Relaxed point defects in NaAsSi5Mg5Cr4O24 (I-4c2)

Each is one defect in a periodic cell, named by the atoms that it adds and removes. Nearby atoms may have rearranged, and its site needn't be the most stable one. Unless it was free, the lattice is the bulk crystal's, which may come from another functional.

One O vacancy (As2Cr8Mg10Na2O47Si10), relaxed in r2SCAN+U:
79
Lattice="5.8241 5.8241 -5.9078 5.8241 5.8241 5.9078 5.8241 -5.8241 5.9078" pbc="T T T"
O 8.22 6.191 -3.331
Na 5.851 5.782 -2.927
O 5.45 3.446 -2.568
O 9.098 3.99 -2.056
Mg 7.261 2.845 -1.566
Si 4.37 2.89 -1.484
Si 10.193 2.932 -1.453
Cr 8.754 5.828 -1.474
Mg 10.189 8.759 -1.477
O 6.946 5.119 -0.994
O 8.34 7.663 -0.904
O 9.166 1.821 -0.812
O 11.279 3.504 -0.352
O 5.407 2.303 -0.347
Mg 5.8 -0.001 0.001
As 11.578 0.229 0.113
O 3.542 0.417 0.36
O 9.382 5.403 0.361
O 7.627 3.306 0.923
O 9.781 9.132 0.899
O 5.072 4.708 1.04
O 12.326 10.56 1.007
Mg 2.87 -1.431 1.461
Si 8.692 -1.425 1.465
Si 2.943 1.452 1.492
Cr 5.795 2.916 1.503
Cr 11.68 2.949 1.487
Si 8.771 4.349 1.466
Cr 11.628 8.768 1.475
Mg 8.833 7.265 1.602
Mg 8.455 1.487 1.661
O 5.171 -1.064 1.878
O 6.415 1.088 1.9
O 12.26 4.747 1.888
O 11.024 6.905 1.873
O 9.833 3.214 2.042
O 4 2.529 2.134
O 13.453 8.371 2.083
O 9.279 -0.291 2.507
O 8.248 5.416 2.574
Si 5.794 -0.005 2.963
Si 11.635 5.839 2.963
O 12.019 2.373 3.316
O 6.178 3.458 3.355
O 8.307 1.829 3.81
O 14.143 4.026 3.809
O 9.153 7.622 3.777
O 6.891 -0.616 4.018
O 4.741 0.62 4.047
O 10.577 5.172 4.022
O 12.706 6.49 4.022
Mg 7.266 -2.896 4.338
Cr 8.708 -0.001 4.413
Si 13.088 2.928 4.428
Mg 10.198 2.962 4.412
Cr 8.735 5.815 4.431
Si 7.249 2.918 4.454
Cr 14.544 5.846 4.454
O 10.512 0.716 4.88
O 16.327 5.176 4.939
O 6.971 6.542 4.857
O 9.106 -1.836 4.962
O 8.349 3.983 5.044
O 12.022 3.508 5.54
O 6.202 2.291 5.558
As 11.636 0.014 5.934
Mg 5.837 0.057 5.902
O 8.095 0.398 6.265
O 13.852 5.421 6.266
O 7.671 -3.289 6.83
O 9.809 2.512 6.788
O 12.355 1.135 6.969
Si 8.699 1.46 7.381
Cr 11.624 2.942 7.405
Mg 8.659 -1.435 7.519
O 13.45 3.341 8.041
O 9.228 0.396 8.493
Na 11.637 -0.005 8.92
O 11.245 2.405 9.241
